Relaxed surfaces of Sr2ZnO2Br2 (I4/mmm)

Miller indices refer to the conventional cell with roughly a = 4.1 Å, c = 18.2 Å. A slab's termination, or an adsorbate's site, needn't be the most stable one. Unless it was free, the lattice is the bulk crystal's, which may come from another functional.

A (001) slab (4 Br, 4 O, 4 Sr and 2 Zn atoms), relaxed in r2SCAN+rVV10:
14
Lattice="4.079 0 0 0 4.079 0 0 0 29.4857" pbc="T T F"
Br 0 0 7.651
Sr 2.039 2.039 9.025
Zn 0 0 10.618
O 2.039 0 10.633
O 0 2.039 10.633
Sr 2.039 2.039 12.259
Br 0 0 13.567
Br 2.039 2.039 15.919
Sr 0 0 17.227
O 2.039 0 18.853
O 0 2.039 18.853
Zn 2.039 2.039 18.868
Sr 0 0 20.46
Br 2.039 2.039 21.835

A (001) slab (6 Br, 6 O, 6 Sr and 3 Zn atoms), relaxed in r2SCAN+rVV10 with the first 7 atoms held:
21
Lattice="4.079 0 0 0 4.079 0 0 0 37.7037" pbc="T T F"
Br 2.039 2.039 15.918
Sr 0 0 17.233
O 2.039 0 18.852
O 0 2.039 18.852
Zn 2.039 2.039 18.852
Sr 0 0 20.471
Br 2.039 2.039 21.786
Br 0 0 7.651
Sr 2.039 2.039 9.025
Zn 0 0 10.618
O 2.039 0 10.633
O 0 2.039 10.633
Sr 2.039 2.039 12.259
Br 0 0 13.567
Br 0 0 24.137
Sr 2.039 2.039 25.445
Zn 0 0 27.086
O 2.039 0 27.071
O 0 2.039 27.071
Sr 2.039 2.039 28.678
Br 0 0 30.053
